Relaxed structures: amorphous As50S43Te7

A learned potential made each cell by melting and quenching, and set its density. DFT then relaxed only the atoms.

A cell of the glass (As40S34Te6), relaxed in r2SCAN-D3:
80
Lattice="13.1382 0 0 0 13.1382 0 0 0 13.1382" pbc="T T T"
S 12.32 0.704 0.087
S 2.854 11.846 0.295
S 9.183 2.681 0.353
S 5.652 7.808 0.386
As 7.721 8.199 1.239
S 8.414 6.02 1.513
As 6.568 4.729 1.607
S 1.22 6.474 1.585
Te 2.561 3.296 1.689
As 7.799 1.505 1.757
S 9.362 12.97 1.832
As 12.975 10.834 1.901
As 4.815 6.49 2.011
Te 11.887 3.84 2.382
As 5.17 10.446 2.649
As 3.052 11.747 2.576
Te 11.417 8.934 2.792
S 1.675 9.977 2.957
As 1.049 4.886 3.187
S 6.389 4.014 3.768
S 6.397 11.895 3.803
As 8.308 2.804 3.893
S 5.923 7.215 3.853
As 4.447 8.84 4.444
Te 1.035 1.123 4.454
S 11.267 12.001 4.571
Te 10.822 5.91 5.029
As 11.666 9.867 5.245
S 7.487 1.32 5.405
As 10.89 2.017 5.385
S 3.441 11.773 5.721
S 9.553 9.3 5.894
As 5.693 11.754 5.966
As 12.365 0.169 6.102
As 2.988 0.796 6.208
S 5.749 9.533 6.163
As 11.382 4.023 6.812
As 9.086 1.486 7.036
As 5.538 3.76 7.006
S 0.492 3.944 6.969
As 7.539 6.869 6.994
As 9.972 7.419 7.073
As 7.938 4.507 7.179
S 9.445 12.409 7.443
S 2.004 8.455 7.669
S 4.269 5.505 7.787
S 1.832 0.273 8.073
As 0.103 7.37 8.168
As 0.815 5.068 8.942
S 5.973 2.663 8.964
S 7.174 7.567 9.116
As 2.7 1.881 9.424
As 3.504 8.797 9.364
As 7.808 3.904 9.574
As 5.734 12.678 9.653
As 9.379 12.721 9.696
S 11.112 1.102 9.936
S 11.934 4.646 9.889
As 4.396 5.198 10.019
S 12.804 7.999 10.297
S 10.121 10.694 10.271
S 2.11 10.198 10.528
As 6.745 5.926 10.557
As 11.039 6.616 10.642
S 3.187 6.989 10.696
S 6.087 10.658 10.689
S 0.944 2.223 10.821
As 3.645 0.157 10.89
As 12.932 0.245 11.053
As 7.046 0.718 11.431
S 8.611 8.543 12.284
As 9.376 10.692 12.445
As 6.992 11.589 12.535
Te 4.887 1.78 12.55
As 2.245 9.75 12.755
As 10.08 0.617 12.949
S 11.399 6.278 12.869
S 13.117 9.95 12.937
As 12.259 4.18 12.957
As 1.531 4.971 13.069

A cell of the glass (As40S35Te5), relaxed in r2SCAN-D3:
80
Lattice="13.1203 0 0 0 13.1203 0 0 0 13.1203" pbc="T T T"
As 4.045 2.629 0.222
As 7.637 11.107 0.283
S 6.221 9.332 0.382
S 2.036 3.587 0.653
As 0.461 1.964 0.872
As 4.201 10.16 0.867
S 11.912 3.424 1.175
As 10.857 11.72 1.356
S 9.272 10.095 1.498
As 6.371 12.832 1.619
Te 12.952 10.145 1.68
S 5.058 2.674 2.265
S 11.154 6.973 2.509
S 2.913 12.752 2.539
As 4.751 11.474 2.901
S 5.067 5.915 3.012
As 8.957 6.867 3.048
As 1.819 7.81 3.218
Te 8.015 0.563 3.391
As 3.745 4.084 3.417
S 11.238 1.108 3.846
As 11.325 11.96 3.805
S 0.928 5.924 4.113
As 4.187 7.687 4.066
Te 9.03 4.506 4.215
As 7.655 9.794 4.227
S 1.43 2.038 4.443
As 11.958 6.543 4.578
As 2.506 0.093 4.723
S 1.424 9.224 4.928
As 9.033 11.813 4.896
S 8.976 8.113 4.968
As 12.268 8.971 5.167
As 4.771 1.118 5.273
S 4.598 3.353 5.419
As 12.701 1.391 5.571
As 5.897 9.795 6.029
S 12.242 3.499 6.141
As 3.635 6.563 6.219
S 5.832 6.128 6.594
As 8.608 4.999 6.755
S 12.857 11.685 6.927
S 8.805 2.76 7.033
S 12.153 8.302 7.328
As 6.409 11.743 7.497
As 3.963 1.041 7.608
As 6.277 8.03 7.747
As 10.881 3.133 7.947
As 3.785 8.43 7.886
S 4.178 11.923 7.899
S 10.512 5.343 8.063
As 0.318 9.91 8.248
S 9.596 12.827 8.188
S 5.977 1.71 8.34
As 11.833 12.895 8.577
As 1.425 6.024 8.96
S 3.397 6.925 9.6
S 6.873 10.974 9.589
S 10.149 9.844 9.709
S 7.15 4.674 9.938
As 8.96 11.737 10.106
As 12.066 10.881 10.16
S 1.747 4.18 10.26
S 13.102 7.247 10.297
Te 1.778 0.552 10.42
As 5.048 4.024 10.402
As 5.455 1.569 10.544
As 12.663 3.758 10.687
S 2.301 9.828 10.882
As 8.665 3.403 11.011
S 7.468 1.517 11.487
As 12.775 1.488 11.65
As 1.313 8.051 11.971
As 1.866 11.645 12.15
Te 10.079 6.079 12.425
S 4.925 4.568 12.609
S 4.056 11.979 12.631
As 12.495 5.068 12.835
S 12.47 8.812 12.808
S 8.685 4.275 13.11

A cell of the glass (As40S34Te6), relaxed in r2SCAN-D3:
80
Lattice="13.1382 0 0 0 13.1382 0 0 0 13.1382" pbc="T T T"
As 7.498 0.276 0.2
As 7.44 6.467 0.226
As 3.936 6.187 0.305
Te 8.801 8.704 0.417
As 12.356 9.48 0.393
As 1.343 10.827 0.548
S 5.837 11.878 0.5
As 4.253 0.358 0.654
As 10.11 4.286 1.026
As 0.444 4.862 1.081
As 6.024 2.061 1.216
S 11.638 5.914 1.536
S 0.541 12.665 1.673
S 9.125 12.978 1.735
S 8.362 5.277 1.979
S 5.29 8.709 2.428
S 1.839 9.826 2.507
As 11.412 10.253 2.557
S 1.707 5.411 2.906
As 3.623 0.031 3.054
S 3.182 2.262 3.23
Te 10.631 2.985 3.319
As 0.343 11.298 3.476
As 8.916 0.983 3.663
As 6.986 7.962 3.759
S 5.752 13.067 3.835
As 3.931 8.003 4.113
S 11.549 8.565 4.089
As 0.471 4.308 4.415
As 1.436 1.964 4.633
Te 11.242 0.188 4.75
S 5.546 6.588 4.808
As 10.855 5.565 5.217
As 9.871 9.633 5.155
As 6.629 9.931 5.413
S 4.422 9.804 5.493
S 8.738 6.187 5.908
As 5.21 0.522 5.974
S 5.951 2.689 5.977
S 11.286 3.727 6.523
As 1.767 4.804 6.458
S 2.218 2.596 6.674
S 12.168 6.818 6.693
As 7.534 12.989 6.693
Te 10.956 11.393 6.752
As 7.91 2.329 7.02
As 9.304 8.062 7.065
S 2.202 7.993 7.246
S 7.205 8.844 7.364
As 12.745 4.936 7.805
As 1.828 10.113 7.887
S 11.979 1.574 8.711
S 1.491 12.929 8.699
S 3.917 10.644 8.751
S 7.376 12.255 8.776
S 4.487 1.083 9.082
S 7.569 2.52 9.248
As 1.724 7.075 9.308
As 11.791 8.946 9.379
As 4.215 6.987 9.606
As 0.833 1.684 9.786
As 10.746 2.992 10.04
S 4.425 4.792 9.989
As 3.307 12.466 9.973
As 6.486 0.731 10.086
As 9.191 7.012 10.095
As 1.008 9.333 10.127
S 11.388 7.131 10.644
As 10.381 10.686 10.568
As 8.383 9.233 11.046
S 12.444 3.763 11.394
S 10.155 1.495 11.637
S 8.521 5.484 11.584
S 0.482 0.572 11.747
Te 4.827 8.063 11.887
As 3.951 4.098 12.093
S 6.082 3.331 12.454
S 11.18 11.184 12.589
As 12.13 1.941 12.739
Te 1.494 6.794 12.769

A cell of the glass (As40S34Te5), relaxed in r2SCAN-D3:
79
Lattice="13.0646 0 0 0 13.0646 0 0 0 13.0646" pbc="T T T"
Te 5.827 5.193 0.045
S 2.069 6.349 0.237
As 10.754 7.916 0.377
As 10.872 0.826 0.507
S 8.297 2.996 0.649
As 5.617 12.744 0.599
S 12.387 2.514 0.843
S 4.498 3.36 0.807
S 9.087 9.336 0.906
As 2.301 10.599 0.891
S 5.786 10.485 1.032
S 12.075 12.05 1.08
As 1.176 12.78 1.239
S 0.514 9.3 1.375
As 9.522 4.613 1.671
S 7.589 12.913 1.813
S 4.094 0.367 1.998
As 1.704 7.563 2.18
As 12.76 5.956 2.323
As 6.456 6.523 2.349
As 7.559 1.953 2.558
S 11.037 7.399 2.59
S 2.036 3.822 3.028
As 4.287 3.568 3.117
S 8.008 5.209 3.279
S 4.6 5.846 3.366
Te 9.854 1.706 3.859
As 2.887 11.517 3.948
As 9.351 10.935 4.301
S 5.056 11.078 4.305
S 12.463 5.307 4.457
S 2.355 0.466 4.941
S 0.497 8.965 4.919
As 0.186 12.663 4.914
As 1.27 4.044 5.173
S 6.62 8.24 5.192
As 8.456 0.015 5.27
As 1.478 10.758 5.914
S 11.011 11.062 5.859
As 8.466 9.289 6.011
As 2.415 6.07 6.125
As 5.277 9.802 6.155
As 12.173 7.863 6.337
S 3.725 2.918 6.386
Te 12.343 1.063 6.935
As 10.124 12.724 7.17
S 4.946 12.897 7.152
S 7.122 10.647 7.264
S 7.392 2.122 7.538
S 5.698 5.485 7.538
As 0.406 6.093 7.548
As 3.247 1.169 7.829
As 3.626 4.658 7.826
S 9.988 4.145 8.191
S 2.666 8.727 8.181
Te 12.464 9.547 8.399
As 6.251 0.616 8.844
As 8.272 3.193 9.334
As 4.618 8.576 9.328
As 10.007 9.568 9.32
As 1.106 7.641 9.408
As 10.4 5.905 9.52
Te 8.146 7.211 9.499
S 4.522 1.895 9.61
As 6.535 4.997 9.58
S 3.909 6.792 10.578
As 4.441 10.627 10.67
S 1.191 12.087 10.702
S 7.727 10.976 11.1
S 11.107 10.122 11.238
S 11.27 0.959 11.279
As 2.113 10.207 11.487
S 10.313 4.802 11.557
As 13.031 2.27 11.735
As 1.912 0.618 12.117
As 6.212 9.583 12.11
As 9.524 11.084 12.519
As 9.058 6.178 12.822
As 4.001 7.281 12.765

A cell of the glass (As40S35Te6), relaxed in r2SCAN-D3:
81
Lattice="13.1933 0 0 0 13.1933 0 0 0 13.1933" pbc="T T T"
S 2.063 6.866 0.308
S 12.903 4.633 0.358
As 9.267 0.706 0.593
S 10.757 7.313 0.571
As 11.061 12.129 0.652
S 10.595 2.492 0.759
As 8.603 8.024 0.77
As 7.435 5.814 0.932
As 5.036 2.949 0.996
S 5.573 0.889 1.794
As 2.62 3.357 1.823
S 5.07 8.862 1.806
As 5.058 11.113 1.871
As 0.425 0.56 2.231
S 1.064 11.547 2.274
As 0.249 4.665 2.524
As 1.427 6.856 2.462
As 11.071 7.627 2.788
S 9.004 8.405 3.031
S 2.279 1.543 3.077
S 7.451 3.023 3.53
S 10.802 5.328 3.469
Te 3.678 5.932 3.515
As 3.015 11.575 3.488
As 6.061 1.299 3.995
As 4.566 8.44 3.983
S 2.552 9.459 4.063
S 7.601 12.805 4.203
S 11.208 11.967 4.322
As 10.58 2.251 4.657
As 8.679 5.656 4.98
As 12.053 5.713 5.352
As 8.463 3.252 5.549
As 13.151 11.787 5.497
S 8.131 10.057 5.723
As 10.384 0.107 5.983
Te 12.463 3.244 6.167
S 5.351 5.55 6.245
As 12.344 9.444 6.158
Te 4.821 11.041 6.268
As 7.264 12.037 6.368
S 10.111 6.296 6.54
As 3.731 7.015 6.871
S 12.398 0.03 7.084
S 1.119 8.839 7.13
S 2.087 5.537 7.494
As 8.646 9.042 7.699
S 5.285 1.123 7.779
As 3.588 12.847 7.756
As 4.085 3.061 7.98
As 0.46 6.965 8.203
As 6.404 5.826 8.261
Te 10.999 10.087 8.275
S 4.874 7.374 8.851
S 7.761 10.613 9.094
S 5.701 3.91 9.292
S 2.537 2.397 9.58
As 3.102 10.094 9.831
S 4.087 12.114 9.85
S 1.427 7.28 10.227
S 0.983 10.784 10.26
Te 12.488 3.107 10.526
As 7.043 9.326 10.819
Te 8.996 7.567 10.889
S 8.706 2.624 10.956
As 0.136 8.902 11.154
As 9.311 0.482 11.302
As 3.141 3.647 11.343
S 7.21 12.816 11.335
As 7.465 5.489 11.706
As 10.398 3.711 12.006
S 4.495 2.04 12.171
As 3.842 9.461 12.163
S 12.405 12.95 12.182
S 10.008 10.737 12.347
As 7.756 11.014 12.638
As 1.039 2.978 12.66
S 5.74 6.437 12.75
S 4.135 11.545 13.011
As 1.134 0.442 13.057
As 1.625 9.042 13.176

A cell of the glass (As40S34Te6), relaxed in r2SCAN-D3:
80
Lattice="13.1382 0 0 0 13.1382 0 0 0 13.1382" pbc="T T T"
S 10.916 11.075 0.149
As 3.33 2.162 0.298
Te 8.068 6.399 0.294
S 12.9 8.501 0.76
As 4.635 7.378 1.02
As 10.82 9.219 1.442
As 5.084 3.363 1.614
Te 6.943 10.096 1.708
As 12.21 12.017 1.812
Te 3.466 5.354 2.091
S 2.527 1.143 2.174
As 0.233 6.861 2.227
S 10.959 0.638 2.44
As 6.708 7.56 2.355
S 6.144 0.513 2.516
As 2.727 9.503 3.067
As 10.652 4.76 3.176
S 11.473 10.408 3.276
As 4.345 1.746 3.383
S 11.443 6.901 3.485
S 12.503 3.536 3.557
As 9.395 12.706 3.691
S 1.359 7.919 3.953
As 5.777 10.706 4.005
Te 7.748 1.555 4.067
S 4.466 8.803 4.334
S 2.183 11.393 4.281
S 2.211 3.854 4.774
S 5.42 4.215 5.238
S 7.612 10.07 5.164
S 9.774 4.542 5.265
As 0.131 4.337 5.545
As 0.813 0.945 5.553
As 9.095 6.69 5.649
S 12.384 12.429 5.732
As 10.424 0.382 5.87
As 3.528 4.923 6.266
As 3.141 11.125 6.311
As 7.423 11.631 6.797
S 13.06 2.54 6.909
As 6.948 4.2 6.926
S 4.013 1.293 6.977
S 7.373 6.415 7.094
As 1.715 9.163 7.102
S 9.662 11.848 7.226
As 11.067 6.991 7.252
As 2.166 0.019 7.436
As 3.523 3.204 8.113
Te 3.989 8.267 8.131
S 7.322 9.99 8.336
S 10.881 5.06 8.44
S 5.545 3.978 8.741
S 0.427 9.885 8.817
S 10.09 8.17 8.877
S 8.313 1.423 9.085
As 0.904 6.108 9.06
As 5.443 12.37 9.453
S 11.944 1.678 10.05
As 3.082 6.819 10.105
As 9.328 12.81 10.1
As 10.074 6.289 10.27
As 0.025 8.19 10.279
As 3.653 10.835 10.341
As 7.455 11.157 10.257
S 8.108 5.421 10.42
As 5.071 1.227 10.749
S 0.865 4.669 10.801
As 6.114 8.105 10.762
S 1.617 0.445 10.985
As 7.428 2.066 11.095
As 11.961 3.726 11.1
S 1.958 8.207 11.493
S 4.86 9.641 11.85
As 12.712 0.701 11.928
Te 8.382 8.904 11.966
S 8.517 0.378 12.161
As 5.729 6.135 12.29
As 2.665 12.063 12.293
As 4.697 0.192 12.91
S 12.751 2.741 12.988
